Relaxed surfaces of ZrZnGa22As24 (I-4m2)

Miller indices refer to the conventional cell with roughly a = 8.0 Å, c = 34.2 Å. A slab's termination, or an adsorbate's site, needn't be the most stable one. Unless it was free, the lattice is the bulk crystal's, which may come from another functional.

A (116) slab with H added as an adsorbate (48 As, 44 Ga, 1 H, 2 Zn and 2 Zr atoms, net moment 1 μB), relaxed in r2SCAN with the first 48 atoms held:
97
Lattice="11.3716 0 0 0 24.1368 0 0 0 21.2105" pbc="T T F"
As 4.48 0.034 6.146
As 4.499 20.115 6.15
As 9.999 0.035 6.177
As 4.527 4.079 6.245
As 10.164 4.089 6.183
As 4.477 8.075 6.219
As 10.172 8.083 6.218
As 4.48 12.092 6.2
As 10.168 12.088 6.196
As 4.471 16.111 6.191
As 10.159 16.097 6.174
As 10.185 20.106 6.159
Ga 3.363 2.03 6.814
Ga 8.957 6.088 6.846
Ga 3.285 10.086 6.838
Ga 8.971 10.088 6.838
Ga 3.283 14.103 6.822
Ga 8.969 14.096 6.824
Ga 3.285 18.132 6.822
Ga 8.962 18.11 6.806
Ga 3.36 22.162 6.787
Ga 8.934 2.128 6.886
Ga 3.291 6.061 6.862
Ga 8.939 22.057 6.859
Ga 0 16.092 8.35
Ga 5.729 20.146 8.315
Zr 0 0.028 8.376
Zn 5.686 0.028 8.376
As 7.084 2.021 8.391
As 1.493 2.154 8.391
Ga 5.729 4.047 8.438
Ga 11.328 4.112 8.373
As 1.411 6.095 8.394
As 7.101 6.088 8.393
Ga 0 8.1 8.403
Ga 5.686 8.091 8.394
As 1.424 10.097 8.384
As 7.109 10.092 8.38
Ga 5.689 12.096 8.376
Ga 11.369 12.096 8.376
As 1.424 14.096 8.369
As 7.109 14.101 8.373
Ga 5.686 16.102 8.359
As 1.411 18.098 8.359
As 7.101 18.105 8.36
Ga 11.328 20.081 8.38
As 1.493 22.038 8.362
As 7.084 22.172 8.362
As 4.244 0.039 10.374
As 4.237 4.073 10.421
As 9.924 4.074 10.407
As 4.24 8.079 10.401
As 9.933 8.087 10.41
As 4.246 12.089 10.39
As 9.936 12.087 10.392
As 4.276 16.107 10.403
As 9.926 16.09 10.351
Ga 2.838 18.108 10.373
As 9.969 20.136 10.423
As 4.174 20.153 10.366
Ga 8.491 22.118 10.441
As 9.884 0.052 10.531
Ga 8.44 2.091 10.477
Ga 2.794 6.071 10.482
Ga 8.49 6.083 10.473
Ga 2.806 10.085 10.469
Ga 8.489 10.084 10.472
Ga 2.821 14.103 10.452
Ga 8.486 14.084 10.459
Ga 8.532 18.132 10.463
Ga 2.834 2.039 10.56
Ga 2.786 22.206 10.566
Zr 6.455 20.139 11.617
Ga 6.05 0.102 11.95
Ga 6.085 12.063 11.947
Ga 0.339 15.924 11.943
Ga 0.393 4.088 11.968
Ga 6.071 4.096 11.978
Ga 0.401 8.076 11.967
Ga 6.079 8.077 11.958
Ga 0.399 12.048 11.955
Ga 6.139 16.064 11.967
Zn 0.335 20.404 12.046
Ga 0.425 0.06 12.065
As 1.313 18.116 12.329
As 7.246 2.099 12.642
As 1.588 6.084 12.641
As 7.276 6.092 12.63
As 1.6 10.072 12.632
As 7.271 10.075 12.624
As 1.617 14.036 12.638
As 7.287 14.045 12.623
As 1.57 2.108 12.682
As 7.417 17.955 12.704
As 1.654 22.241 12.744
As 7.351 22.329 12.681
H 2.344 17.883 13.406

A (116) slab with H added as an adsorbate (48 As, 44 Ga, 1 H, 2 Zn and 2 Zr atoms), relaxed in r2SCAN with the first 48 atoms held:
97
Lattice="11.3716 0 0 0 24.1368 0 0 0 21.2105" pbc="T T F"
As 4.48 0.034 6.146
As 4.499 20.115 6.15
As 9.999 0.035 6.177
As 4.527 4.079 6.245
As 10.164 4.089 6.183
As 4.477 8.075 6.219
As 10.172 8.083 6.218
As 4.48 12.092 6.2
As 10.168 12.088 6.196
As 4.471 16.111 6.191
As 10.159 16.097 6.174
As 10.185 20.106 6.159
Ga 3.363 2.03 6.814
Ga 8.957 6.088 6.846
Ga 3.285 10.086 6.838
Ga 8.971 10.088 6.838
Ga 3.283 14.103 6.822
Ga 8.969 14.096 6.824
Ga 3.285 18.132 6.822
Ga 8.962 18.11 6.806
Ga 3.36 22.162 6.787
Ga 8.934 2.128 6.886
Ga 3.291 6.061 6.862
Ga 8.939 22.057 6.859
Ga 0 16.092 8.35
Ga 5.729 20.146 8.315
Zr 0 0.028 8.376
Zn 5.686 0.028 8.376
As 7.084 2.021 8.391
As 1.493 2.154 8.391
Ga 5.729 4.047 8.438
Ga 11.328 4.112 8.373
As 1.411 6.095 8.394
As 7.101 6.088 8.393
Ga 0 8.1 8.403
Ga 5.686 8.091 8.394
As 1.424 10.097 8.384
As 7.109 10.092 8.38
Ga 5.689 12.096 8.376
Ga 11.369 12.096 8.376
As 1.424 14.096 8.369
As 7.109 14.101 8.373
Ga 5.686 16.102 8.359
As 1.411 18.098 8.359
As 7.101 18.105 8.36
Ga 11.328 20.081 8.38
As 1.493 22.038 8.362
As 7.084 22.172 8.362
As 4.257 20.132 10.326
As 4.229 0.034 10.359
As 4.244 4.065 10.425
As 9.928 4.066 10.407
As 4.243 8.081 10.402
As 9.938 8.09 10.412
As 4.251 12.1 10.388
As 9.937 12.101 10.39
As 4.254 16.119 10.37
As 9.958 16.134 10.375
Ga 8.498 18.16 10.437
As 9.986 20.124 10.445
Ga 8.439 22.051 10.444
As 9.871 0.003 10.525
Ga 8.454 2.063 10.47
Ga 2.793 6.07 10.484
Ga 8.487 6.081 10.476
Ga 2.803 10.096 10.474
Ga 8.486 10.097 10.472
Ga 2.801 14.117 10.463
Ga 8.507 14.128 10.457
Ga 2.77 18.142 10.466
Ga 2.803 22.143 10.547
Ga 2.82 2.034 10.561
Ga 6.09 12.087 11.946
Ga 6.014 0.105 11.951
Ga 0.395 4.069 11.973
Ga 6.081 4.08 11.982
Ga 0.407 8.09 11.971
Ga 6.079 8.082 11.965
Ga 0.404 12.106 11.951
Ga 6.083 16.052 11.951
Ga 0.428 16.156 11.957
Zn 0.432 20.132 12.013
Ga 0.429 24.127 12.039
As 7.265 2.074 12.634
As 1.595 6.079 12.641
As 7.28 6.086 12.63
As 1.602 10.099 12.63
As 7.275 10.084 12.622
As 1.597 14.107 12.611
As 7.3 14.071 12.616
As 7.299 18.033 12.572
As 1.663 18.105 12.633
Zr 5.685 20.108 12.567
As 7.217 22.229 12.562
As 1.564 2.067 12.677
As 1.643 22.147 12.684
H 4.715 20.1 14.139

A (116) slab with H added as an adsorbate (48 As, 44 Ga, 1 H, 2 Zn and 2 Zr atoms, net moment 1 μB), relaxed in r2SCAN with the first 48 atoms held:
97
Lattice="11.3716 0 0 0 24.1368 0 0 0 21.2105" pbc="T T F"
As 1.639 2.076 6.108
As 7.328 2.069 6.113
As 1.642 6.085 6.135
As 7.329 6.085 6.129
As 1.636 10.089 6.145
As 7.32 10.091 6.145
As 7.335 14.087 6.136
As 1.677 18.118 6.147
As 1.665 22.136 6.11
As 1.641 14.088 6.158
Zr 5.43 20.121 6.168
As 7.089 18.191 6.349
As 7.048 22.075 6.355
Ga 0.495 0.017 6.701
Ga 6.12 4.079 6.738
Ga 6.056 0.121 6.768
Ga 0.458 4.073 6.762
Ga 0.441 8.085 6.774
Ga 6.121 8.083 6.773
Ga 0.443 12.092 6.791
Ga 6.116 12.088 6.787
Ga 6.083 16.036 6.784
Ga 0.481 16.126 6.776
Zn 0.466 20.13 6.757
As 9.879 0.045 8.208
As 4.287 0.044 8.341
Ga 2.889 2.04 8.263
Ga 8.483 2.101 8.325
As 4.275 4.071 8.29
As 9.956 4.07 8.297
Ga 2.843 6.071 8.316
Ga 8.529 6.073 8.314
As 4.262 8.079 8.316
As 9.947 8.084 8.311
Ga 2.843 10.085 8.321
Ga 8.529 10.089 8.325
As 4.261 12.091 8.335
As 9.948 12.095 8.329
Ga 2.843 14.101 8.332
Ga 8.529 14.104 8.329
As 4.271 16.105 8.348
Ga 2.797 18.073 8.321
As 9.973 20.13 8.304
Ga 2.843 22.223 8.256
As 9.961 16.104 8.355
Ga 8.575 18.135 8.382
As 4.193 20.13 8.438
Ga 8.529 22.089 8.39
Zn 5.705 0.035 10.348
As 7.054 2.062 10.333
As 1.436 2.167 10.291
As 1.409 6.1 10.338
As 7.09 6.092 10.33
As 1.403 10.092 10.336
As 7.092 10.093 10.339
As 7.095 14.091 10.349
As 1.409 22.032 10.336
Ga 5.672 4.079 10.371
Ga 11.297 4.136 10.398
Ga 5.653 8.096 10.399
Ga 11.328 8.1 10.403
Ga 5.65 12.095 10.418
Ga 11.326 12.092 10.421
As 1.397 14.086 10.351
Ga 5.653 16.09 10.429
As 1.393 18.071 10.372
As 7.089 18.095 10.377
Ga 11.264 20.037 10.399
Ga 5.688 20.122 10.427
As 7.054 22.153 10.385
Zr 11.281 0.028 10.472
Ga 11.318 16.08 10.458
Ga 8.881 2.131 11.869
Ga 3.172 2.257 11.938
Ga 3.246 6.117 11.903
Ga 8.923 6.092 11.902
Ga 3.24 10.1 11.899
Ga 8.926 10.094 11.906
Ga 3.232 14.088 11.913
Ga 8.921 14.092 11.926
Ga 3.234 18.066 11.929
Ga 8.89 22.057 11.895
Ga 8.913 18.104 11.958
Ga 3.163 21.909 11.959
As 4.097 0.023 12.269
As 4.489 4.137 12.588
As 10.123 4.09 12.574
As 4.445 8.103 12.562
As 10.121 8.088 12.563
As 4.434 12.09 12.574
As 10.119 12.086 12.582
As 4.438 16.075 12.589
As 10.104 16.089 12.615
As 4.479 20.044 12.641
As 10.136 20.106 12.611
As 9.898 0.046 12.662
H 4.967 0.042 13.495

A (116) slab with H added as an adsorbate (48 As, 44 Ga, 1 H, 2 Zn and 2 Zr atoms, net moment 1 μB), relaxed in r2SCAN with the first 48 atoms held:
97
Lattice="11.3716 0 0 0 24.1368 0 0 0 21.2105" pbc="T T F"
As 1.639 2.076 6.108
As 7.328 2.069 6.113
As 1.642 6.085 6.135
As 7.329 6.085 6.129
As 1.636 10.089 6.145
As 7.32 10.091 6.145
As 7.335 14.087 6.136
As 1.677 18.118 6.147
As 1.665 22.136 6.11
As 1.641 14.088 6.158
Zr 5.43 20.121 6.168
As 7.089 18.191 6.349
As 7.048 22.075 6.355
Ga 0.495 0.017 6.701
Ga 6.12 4.079 6.738
Ga 6.056 0.121 6.768
Ga 0.458 4.073 6.762
Ga 0.441 8.085 6.774
Ga 6.121 8.083 6.773
Ga 0.443 12.092 6.791
Ga 6.116 12.088 6.787
Ga 6.083 16.036 6.784
Ga 0.481 16.126 6.776
Zn 0.466 20.13 6.757
As 9.879 0.045 8.208
As 4.287 0.044 8.341
Ga 2.889 2.04 8.263
Ga 8.483 2.101 8.325
As 4.275 4.071 8.29
As 9.956 4.07 8.297
Ga 2.843 6.071 8.316
Ga 8.529 6.073 8.314
As 4.262 8.079 8.316
As 9.947 8.084 8.311
Ga 2.843 10.085 8.321
Ga 8.529 10.089 8.325
As 4.261 12.091 8.335
As 9.948 12.095 8.329
Ga 2.843 14.101 8.332
Ga 8.529 14.104 8.329
As 4.271 16.105 8.348
Ga 2.797 18.073 8.321
As 9.973 20.13 8.304
Ga 2.843 22.223 8.256
As 9.961 16.104 8.355
Ga 8.575 18.135 8.382
As 4.193 20.13 8.438
Ga 8.529 22.089 8.39
As 7.035 2.043 10.321
As 1.486 2.158 10.331
As 1.408 6.092 10.337
As 7.094 6.089 10.323
As 1.403 10.086 10.336
As 7.092 10.089 10.339
As 1.349 18.067 10.344
Ga 5.793 20.14 10.307
As 1.4 22.078 10.33
Ga 5.673 4.076 10.376
Ga 11.315 4.112 10.401
Ga 5.653 8.087 10.401
Ga 11.328 8.089 10.402
Ga 5.65 12.088 10.417
Ga 11.326 12.082 10.422
As 1.399 14.082 10.354
As 7.092 14.09 10.356
Ga 5.651 16.09 10.425
As 7.106 18.083 10.394
Ga 11.254 20.074 10.417
As 7.055 22.205 10.384
Zn 5.586 0.051 10.465
Zr 11.277 0.079 10.461
Ga 11.298 16.061 10.452
Ga 8.851 2.136 11.865
Ga 3.255 6.079 11.895
Ga 8.923 6.085 11.895
Ga 3.24 10.075 11.899
Ga 8.926 10.083 11.906
Ga 3.224 14.054 11.925
Ga 8.921 14.088 11.933
Ga 3.126 17.912 11.921
Ga 8.884 22.087 11.904
Ga 3.155 22.395 11.945
Ga 3.298 2.09 11.954
Ga 8.935 18.109 11.969
As 4.164 20.136 12.228
As 4.486 4.107 12.558
As 10.117 4.081 12.568
As 4.441 8.082 12.559
As 10.122 8.082 12.563
As 4.437 12.07 12.578
As 10.117 12.082 12.582
As 4.447 16.049 12.62
As 10.111 16.085 12.621
As 10.13 20.124 12.622
As 4.417 0.098 12.706
As 9.899 0.059 12.662
H 5.025 20.1 13.464

A (116) slab with H added as an adsorbate (48 As, 44 Ga, 1 H, 2 Zn and 2 Zr atoms), relaxed in r2SCAN with the first 48 atoms held:
97
Lattice="11.3716 0 0 0 24.1368 0 0 0 21.2105" pbc="T T F"
As 4.48 0.034 6.146
As 4.499 20.115 6.15
As 9.999 0.035 6.177
As 4.527 4.079 6.245
As 10.164 4.089 6.183
As 4.477 8.075 6.219
As 10.172 8.083 6.218
As 4.48 12.092 6.2
As 10.168 12.088 6.196
As 4.471 16.111 6.191
As 10.159 16.097 6.174
As 10.185 20.106 6.159
Ga 3.363 2.03 6.814
Ga 8.957 6.088 6.846
Ga 3.285 10.086 6.838
Ga 8.971 10.088 6.838
Ga 3.283 14.103 6.822
Ga 8.969 14.096 6.824
Ga 3.285 18.132 6.822
Ga 8.962 18.11 6.806
Ga 3.36 22.162 6.787
Ga 8.934 2.128 6.886
Ga 3.291 6.061 6.862
Ga 8.939 22.057 6.859
Ga 0 16.092 8.35
Ga 5.729 20.146 8.315
Zr 0 0.028 8.376
Zn 5.686 0.028 8.376
As 7.084 2.021 8.391
As 1.493 2.154 8.391
Ga 5.729 4.047 8.438
Ga 11.328 4.112 8.373
As 1.411 6.095 8.394
As 7.101 6.088 8.393
Ga 0 8.1 8.403
Ga 5.686 8.091 8.394
As 1.424 10.097 8.384
As 7.109 10.092 8.38
Ga 5.689 12.096 8.376
Ga 11.369 12.096 8.376
As 1.424 14.096 8.369
As 7.109 14.101 8.373
Ga 5.686 16.102 8.359
As 1.411 18.098 8.359
As 7.101 18.105 8.36
Ga 11.328 20.081 8.38
As 1.493 22.038 8.362
As 7.084 22.172 8.362
As 4.202 0.045 10.334
As 4.269 20.119 10.302
As 4.245 4.068 10.426
As 9.926 4.056 10.408
As 4.247 8.088 10.406
As 9.934 8.094 10.409
As 4.272 12.113 10.403
As 9.928 12.13 10.382
Ga 2.829 14.147 10.44
As 4.321 16.1 10.377
As 9.968 16.142 10.41
Ga 2.816 18.074 10.434
Ga 8.507 18.158 10.414
Ga 8.435 22.017 10.442
Ga 8.465 2.041 10.468
Ga 2.796 6.079 10.484
Ga 8.489 6.08 10.476
Ga 2.814 10.114 10.473
Ga 8.492 10.114 10.473
Ga 8.46 14.152 10.492
As 9.988 20.116 10.455
Ga 2.817 22.135 10.528
Ga 2.812 2.048 10.555
As 9.878 24.1 10.556
Ga 5.977 0.091 11.916
Ga 0.403 12.125 11.929
Ga 0.394 4.074 11.97
Ga 6.086 4.069 11.981
Ga 0.406 8.104 11.962
Ga 6.094 8.094 11.961
Ga 6.119 12.139 11.98
Ga 0.48 16.156 11.969
Zn 0.455 20.123 11.996
Ga 0.461 24.121 12.052
As 6.994 18.181 12.328
Ga 5.687 16.011 12.429
As 7 22.084 12.46
As 7.252 2.036 12.625
As 1.587 6.086 12.636
As 7.281 6.08 12.63
As 1.594 10.113 12.62
As 7.285 10.096 12.623
As 1.632 14.103 12.603
As 7.291 14.139 12.628
As 1.714 18.137 12.615
Zr 5.404 20.072 12.635
As 1.569 2.073 12.68
As 1.672 22.123 12.678
H 4.766 16.129 13.683

A (116) slab (48 As, 44 Ga, 2 Zn and 2 Zr atoms), relaxed in r2SCAN with the first 48 atoms held:
96
Lattice="11.3716 0 0 0 24.1368 0 0 0 21.2105" pbc="T T F"
As 4.48 0.034 6.146
As 4.499 20.115 6.15
As 9.999 0.035 6.177
As 4.527 4.079 6.245
As 10.164 4.089 6.183
As 4.477 8.075 6.219
As 10.172 8.083 6.218
As 4.48 12.092 6.2
As 10.168 12.088 6.196
As 4.471 16.111 6.191
As 10.159 16.097 6.174
As 10.185 20.106 6.159
Ga 3.363 2.03 6.814
Ga 8.957 6.088 6.846
Ga 3.285 10.086 6.838
Ga 8.971 10.088 6.838
Ga 3.283 14.103 6.822
Ga 8.969 14.096 6.824
Ga 3.285 18.132 6.822
Ga 8.962 18.11 6.806
Ga 3.36 22.162 6.787
Ga 8.934 2.128 6.886
Ga 3.291 6.061 6.862
Ga 8.939 22.057 6.859
Ga 0 16.092 8.35
Ga 5.729 20.146 8.315
Zr 0 0.028 8.376
Zn 5.686 0.028 8.376
As 7.084 2.021 8.391
As 1.493 2.154 8.391
Ga 5.729 4.047 8.438
Ga 11.328 4.112 8.373
As 1.411 6.095 8.394
As 7.101 6.088 8.393
Ga 0 8.1 8.403
Ga 5.686 8.091 8.394
As 1.424 10.097 8.384
As 7.109 10.092 8.38
Ga 5.689 12.096 8.376
Ga 11.369 12.096 8.376
As 1.424 14.096 8.369
As 7.109 14.101 8.373
Ga 5.686 16.102 8.359
As 1.411 18.098 8.359
As 7.101 18.105 8.36
Ga 11.328 20.081 8.38
As 1.493 22.038 8.362
As 7.084 22.172 8.362
As 4.223 0.037 10.353
As 4.239 4.076 10.419
As 9.93 4.09 10.411
As 4.241 8.082 10.402
As 9.934 8.093 10.412
As 4.25 12.093 10.384
As 9.939 12.085 10.394
As 10.021 16.025 10.399
As 4.251 16.117 10.361
Ga 8.636 17.99 10.438
As 4.257 20.132 10.425
As 9.938 20.138 10.448
Ga 8.608 22.273 10.423
Ga 8.423 2.135 10.482
Ga 2.796 6.077 10.483
Ga 8.49 6.096 10.476
Ga 2.808 10.091 10.472
Ga 8.49 10.091 10.472
Ga 2.819 14.104 10.457
Ga 8.492 14.078 10.465
Ga 2.783 18.12 10.476
As 9.947 0.155 10.569
Ga 2.837 2.045 10.56
Ga 2.816 22.167 10.571
Zr 6.775 20.137 11.074
Ga 6.036 0.118 11.901
Ga 6.084 12.081 11.948
Ga 6.101 16.056 11.907
Ga 0.4 4.088 11.978
Ga 6.065 4.1 11.986
Ga 0.404 8.092 11.97
Ga 6.079 8.088 11.964
Ga 0.414 12.092 11.953
Ga 0.502 16.125 11.99
Zn 0.42 20.126 12.042
Ga 0.507 0.024 12.097
As 7.287 18.056 12.547
As 7.23 22.234 12.521
As 7.238 2.092 12.645
As 1.59 6.09 12.641
As 7.276 6.095 12.633
As 1.598 10.091 12.628
As 7.273 10.087 12.626
As 1.625 14.072 12.619
As 7.282 14.074 12.621
As 1.643 18.118 12.631
As 1.595 2.111 12.692
As 1.616 22.134 12.69

A (100) slab (48 As, 44 Ga, 2 Zn and 2 Zr atoms), relaxed in r2SCAN with the first 48 atoms held:
96
Lattice="8.0409 0 0 0 34.1543 0 0 0 21.1314" pbc="T T F"
Zr 0 0 9.611
Ga 4.02 0.095 9.611
As 2.001 4.299 9.611
As 6.04 4.299 9.611
Ga 0 5.717 9.611
Ga 4.02 5.705 9.611
As 2.014 9.948 9.611
As 6.027 9.948 9.611
Ga 0 11.347 9.611
Ga 4.02 11.372 9.611
As 1.978 15.657 9.611
As 6.063 15.657 9.611
Ga 4.02 16.982 9.611
Zn 0 17.077 9.611
As 1.995 21.382 9.611
As 6.046 21.382 9.611
Ga 0 22.807 9.611
Ga 4.02 22.779 9.611
As 2.013 27.032 9.611
As 6.028 27.032 9.611
Ga 0 28.437 9.611
Ga 4.02 28.453 9.611
As 2.111 32.64 9.611
As 5.93 32.64 9.611
As 4.02 18.592 11.52
Ga 2.073 2.887 11.623
Ga 5.968 2.887 11.623
As 0 7.123 11.624
As 4.02 7.129 11.617
Ga 2.008 8.539 11.623
Ga 6.033 8.539 11.623
As 0 12.772 11.606
As 4.02 12.778 11.63
Ga 2.008 14.19 11.558
Ga 6.033 14.19 11.558
As 0 18.497 11.589
Ga 1.947 19.964 11.619
Ga 6.094 19.964 11.619
As 0 24.207 11.625
As 4.02 24.2 11.618
Ga 2.012 25.616 11.619
Ga 6.029 25.616 11.619
As 4.02 29.85 11.636
As 0 29.855 11.612
As 4.02 1.42 11.654
As 0 1.515 11.722
Ga 2.012 31.267 11.684
Ga 6.029 31.267 11.684
As 4.02 1.226 7.387
As 0 1.354 7.366
As 0 6.91 7.425
As 4.02 6.905 7.426
As 4.02 12.561 7.435
As 0 18.311 7.411
As 0 23.996 7.425
As 4.02 23.976 7.428
As 0 29.641 7.426
As 4.02 29.591 7.386
As 0 12.587 7.466
As 4.02 18.294 7.493
Ga 2.033 30.798 8.039
Ga 6.008 30.798 8.039
Ga 2.054 2.462 8.07
Ga 5.987 2.462 8.07
Ga 2.011 8.101 8.053
Ga 6.03 8.101 8.053
Ga 2.027 13.775 8.102
Ga 6.014 13.775 8.102
Ga 1.978 19.468 8.082
Ga 6.063 19.468 8.082
Ga 2.015 25.175 8.061
Ga 6.026 25.175 8.061
Ga 0 5.257 13.162
Ga 4.02 5.291 13.179
Ga 0 10.926 13.168
Ga 4.02 10.917 13.166
Ga 0 16.748 13.168
Ga 0 22.347 13.202
Ga 4.02 22.355 13.175
Ga 0 28.014 13.172
Ga 4.02 27.992 13.182
Ga 0 33.613 13.202
Zn 4.02 33.673 13.179
As 2.079 15.609 13.646
As 5.962 15.609 13.646
Zr 4.02 17.277 13.744
As 2.019 4.085 13.803
As 6.022 4.085 13.803
As 2.008 9.729 13.808
As 6.033 9.729 13.808
As 2.026 21.142 13.821
As 6.015 21.142 13.821
As 2.005 26.809 13.806
As 6.036 26.809 13.806
As 2.018 32.491 13.793
As 6.023 32.491 13.793

A (100) slab (48 As, 44 Ga, 2 Zn and 2 Zr atoms), relaxed in r2SCAN with the first 48 atoms held:
96
Lattice="8.0409 0 0 0 34.1543 0 0 0 21.1314" pbc="T T F"
As 4.02 1.226 6.137
As 0 1.354 6.116
As 4.02 29.591 6.136
As 0 6.91 6.175
As 4.02 6.905 6.176
As 0 12.587 6.216
As 4.02 12.561 6.185
As 0 18.311 6.161
As 4.02 18.294 6.243
As 0 23.996 6.175
As 4.02 23.976 6.178
As 0 29.641 6.176
Ga 2.054 2.462 6.82
Ga 5.987 2.462 6.82
Ga 2.011 8.101 6.803
Ga 6.03 8.101 6.803
Ga 1.978 19.468 6.832
Ga 6.063 19.468 6.832
Ga 2.015 25.175 6.811
Ga 6.026 25.175 6.811
Ga 2.033 30.798 6.789
Ga 6.008 30.798 6.789
Ga 2.027 13.775 6.852
Ga 6.014 13.775 6.852
Zr 0 0 8.361
Ga 4.02 0.095 8.361
As 2.001 4.299 8.361
As 6.04 4.299 8.361
Ga 0 5.717 8.361
Ga 4.02 5.705 8.361
As 2.014 9.948 8.361
As 6.027 9.948 8.361
Ga 0 11.347 8.361
Ga 4.02 11.372 8.361
As 1.978 15.657 8.361
As 6.063 15.657 8.361
Ga 4.02 16.982 8.361
Zn 0 17.077 8.361
As 1.995 21.382 8.361
As 6.046 21.382 8.361
Ga 0 22.807 8.361
Ga 4.02 22.779 8.361
As 2.013 27.032 8.361
As 6.028 27.032 8.361
Ga 0 28.437 8.361
Ga 4.02 28.453 8.361
As 2.111 32.64 8.361
As 5.93 32.64 8.361
As 4.02 18.528 10.318
As 0 18.62 10.308
As 0 29.889 10.347
As 4.02 1.4 10.429
Ga 2.06 2.873 10.448
Ga 5.981 2.873 10.448
As 0 7.13 10.379
As 4.02 7.137 10.371
Ga 2.009 8.565 10.444
Ga 6.031 8.565 10.444
As 0 12.821 10.407
As 4.02 12.793 10.418
Ga 2.032 14.245 10.373
Ga 6.009 14.245 10.373
Ga 2.014 20.013 10.428
Ga 6.027 20.013 10.428
As 0 24.198 10.411
As 4.02 24.224 10.38
As 4.02 29.888 10.379
As 0 1.452 10.532
Ga 2.005 25.655 10.473
Ga 6.036 25.655 10.473
Ga 2.011 31.316 10.579
Ga 6.03 31.316 10.579
Ga 0 5.277 11.926
Ga 4.02 5.304 11.937
Ga 0 10.968 11.945
Ga 0 16.862 11.882
Ga 0 28.075 11.938
Ga 4.02 28.053 11.948
Ga 4.02 10.937 11.956
Ga 0 22.344 11.989
Ga 4.02 22.409 11.964
Zn 4.02 33.699 11.997
Ga 0 33.62 12.055
As 2.06 15.691 12.426
As 5.981 15.691 12.426
As 2.017 4.111 12.594
As 6.024 4.111 12.594
As 2.002 9.762 12.608
As 6.039 9.762 12.608
Zr 4.02 17.322 12.586
As 2.045 21.172 12.627
As 5.996 21.172 12.627
As 2.004 26.882 12.618
As 6.037 26.882 12.618
As 2.027 32.52 12.674
As 6.014 32.52 12.674

A (100) slab (48 As, 44 Ga, 2 Zn and 2 Zr atoms), relaxed in r2SCAN with the first 48 atoms held:
96
Lattice="8.0409 0 0 0 34.1543 0 0 0 21.1314" pbc="T T F"
As 2.019 4.085 6.078
As 6.022 4.085 6.078
As 2.008 9.729 6.074
As 6.033 9.729 6.074
Zr 4.02 17.277 6.138
As 2.026 21.142 6.061
As 6.015 21.142 6.061
As 2.005 26.809 6.076
As 6.036 26.809 6.076
As 2.018 32.491 6.088
As 6.023 32.491 6.088
As 2.079 15.609 6.235
As 5.962 15.609 6.235
Ga 0 5.257 6.72
Ga 4.02 5.291 6.703
Ga 0 10.926 6.714
Ga 4.02 10.917 6.715
Ga 0 16.748 6.714
Ga 0 22.347 6.679
Ga 4.02 22.355 6.707
Ga 0 28.014 6.709
Ga 4.02 27.992 6.699
Ga 0 33.613 6.68
Zn 4.02 33.673 6.703
As 4.02 1.42 8.228
As 0 1.515 8.16
As 4.02 29.85 8.245
Ga 2.012 31.267 8.197
Ga 6.029 31.267 8.197
Ga 2.073 2.887 8.258
Ga 5.968 2.887 8.258
As 0 7.123 8.257
As 4.02 7.129 8.264
Ga 2.008 8.539 8.258
Ga 6.033 8.539 8.258
As 0 12.772 8.275
As 4.02 12.778 8.251
Ga 2.008 14.19 8.323
Ga 6.033 14.19 8.323
As 0 18.497 8.293
Ga 1.947 19.964 8.262
Ga 6.094 19.964 8.262
As 0 24.207 8.256
As 4.02 24.2 8.263
Ga 2.012 25.616 8.262
Ga 6.029 25.616 8.262
As 0 29.855 8.269
As 4.02 18.592 8.361
Ga 4.02 0.139 10.331
As 2.015 4.364 10.258
As 6.026 4.364 10.258
As 2.01 9.987 10.265
As 6.031 9.987 10.265
As 1.971 15.676 10.272
As 6.07 15.676 10.272
As 1.997 21.359 10.287
As 6.044 21.359 10.287
Ga 4.02 22.775 10.338
As 2.011 27.028 10.287
As 6.03 27.028 10.287
Ga 0 28.46 10.328
Ga 4.02 28.46 10.323
As 2.085 32.695 10.298
As 5.956 32.695 10.298
Zr 0 0.112 10.41
Ga 0 5.787 10.37
Ga 4.02 5.791 10.367
Ga 0 11.416 10.392
Ga 4.02 11.422 10.371
Ga 4.02 17.003 10.38
Zn 0 17.133 10.434
Ga 0 22.799 10.35
Ga 2.06 2.566 11.842
Ga 5.981 2.566 11.842
Ga 2.028 13.829 11.816
Ga 6.013 13.829 11.816
Ga 2.014 25.18 11.844
Ga 6.027 25.18 11.844
Ga 2.01 8.176 11.858
Ga 6.031 8.176 11.858
Ga 1.979 19.483 11.853
Ga 6.062 19.483 11.853
Ga 2.03 30.842 11.854
Ga 6.011 30.842 11.854
As 4.02 1.312 12.526
As 0 6.991 12.527
As 4.02 6.991 12.526
As 4.02 12.623 12.519
As 0 12.658 12.506
As 4.02 18.316 12.472
As 0 24.01 12.509
As 4.02 23.989 12.498
As 4.02 29.639 12.515
As 0 29.683 12.487
As 0 1.51 12.621
As 0 18.362 12.592
